Relaxed crystal structures

Ca3Co2O7 (Cmc21), relaxed in r2SCAN:
{"group": "Cmc2_1", "cell": {"a": 19.331, "b": 5.182, "c": 5.165}, "sites": [["Ca", "4a", 0, 0.2465, 0], ["Ca", "8b", 0.1864, 0.246, 0.0646], ["Co", "8b", 0.0974, 0.2496, 0.5367], ["O", "4a", 0, 0.3107, 0.5419], ["O", "8b", 0.0858, 0.0476, 0.2437], ["O", "8b", 0.1072, 0.454, 0.8267], ["O", "8b", 0.1948, 0.2138, 0.5332]]}

Ca3Co2O7 (Cmc21), relaxed in r2SCANh:
{"group": "Cmc2_1", "cell": {"a": 19.176, "b": 5.187, "c": 5.165}, "sites": [["Ca", "4a", 0, 0.2466, 0], ["Ca", "8b", 0.1859, 0.2453, 0.0612], ["Co", "8b", 0.0974, 0.25, 0.5336], ["O", "4a", 0, 0.3106, 0.5412], ["O", "8b", 0.0858, 0.0444, 0.2449], ["O", "8b", 0.1077, 0.4571, 0.8221], ["O", "8b", 0.1943, 0.2127, 0.5311]]}

Fe9Ga7O24 (P1), relaxed in r2SCAN:
{"group": "P1", "cell": {"a": 5.06, "b": 8.755, "c": 9.417, "alpha": 90.14, "beta": 90.02, "gamma": 89.96}, "sites": [["Fe", "1a", 0, 0, 0], ["Fe", "1a", 0.0006, 0.3097, 0.7738], ["Fe", "1a", 0.015, 0.6875, 0.7898], ["Fe", "1a", 0.3738, 0.6171, 0.288], ["Fe", "1a", 0.3894, 0.3034, 0.4999], ["Fe", "1a", 0.5136, 0.1148, 0.7897], ["Fe", "1a", 0.8737, 0.1865, 0.2883], ["Fe", "1a", 0.8906, 0.4999, 0.5023], ["Fe", "1a", 0.8877, 0.8104, 0.2752], ["Ga", "1a", 0.0194, 0.9986, 0.5814], ["Ga", "1a", 0.3715, 0.3031, 0.0832], ["Ga", "1a", 0.3858, 0.9907, 0.2746], ["Ga", "1a", 0.502, 0.8002, 1.0032], ["Ga", "1a", 0.504, 0.4914, 0.7763], ["Ga", "1a", 0.5181, 0.8034, 0.5838], ["Ga", "1a", 0.871, 0.4982, 0.0807], ["O", "1a", 0.0382, 0.6474, 0.3836], ["O", "1a", 0.0414, 0.3203, 0.4117], ["O", "1a", 0.0464, 0.9909, 0.3848], ["O", "1a", 0.1758, 0.4747, 0.6575], ["O", "1a", 0.1764, 0.8204, 0.6435], ["O", "1a", 0.1856, 0.1386, 0.1526], ["O", "1a", 0.2098, 0.481, 0.1449], ["O", "1a", 0.2113, 0.1615, 0.6498], ["O", "1a", 0.2259, 0.8258, 0.1575], ["O", "1a", 0.346, 0.651, 0.8841], ["O", "1a", 0.3514, 0.3123, 0.8865], ["O", "1a", 0.3458, 0.9782, 0.9132], ["O", "1a", 0.5424, 0.483, 0.4101], ["O", "1a", 0.5401, 0.814, 0.387], ["O", "1a", 0.5443, 0.1528, 0.3821], ["O", "1a", 0.6712, 0.3293, 0.6571], ["O", "1a", 0.6782, 0.6628, 0.1464], ["O", "1a", 0.6793, 0.9821, 0.6445], ["O", "1a", 0.7129, 0.3208, 0.1434], ["O", "1a", 0.7045, 0.6393, 0.6527], ["O", "1a", 0.7153, 0.9748, 0.1575], ["O", "1a", 0.8449, 0.4917, 0.8847], ["O", "1a", 0.844, 0.8224, 0.9134], ["O", "1a", 0.8487, 0.1482, 0.8838]]}

Ca4Fe9O17 (C2), relaxed in r2SCAN:
{"group": "C2", "cell": {"a": 10.365, "b": 5.972, "c": 11.394, "beta": 98.68}, "sites": [["Ca", "4c", 0.0409, 0.0004, 0.7531], ["Ca", "4c", 0.207, 0.5, 0.7453], ["Fe", "2a", 0, 0.247, 0], ["Fe", "2a", 0, 0.7517, 0], ["Fe", "2b", 0, 0.6636, 0.5], ["Fe", "4c", 0.1287, 0.4993, 0.2701], ["Fe", "4c", 0.1675, 0.1677, 0.5003], ["Fe", "4c", 0.2485, 0.0045, 0.9915], ["O", "2b", 0, 0.994, 0.5], ["O", "4c", 0.0067, 0.6538, 0.6742], ["O", "4c", 0.0992, 0.5015, 0.1026], ["O", "4c", 0.1005, 0.9948, 0.0983], ["O", "4c", 0.1346, 0.2094, 0.3296], ["O", "4c", 0.1461, 0.2569, 0.9017], ["O", "4c", 0.1533, 0.7508, 0.9028], ["O", "4c", 0.1669, 0.5031, 0.5226], ["O", "4c", 0.2141, 0.1371, 0.671]]}
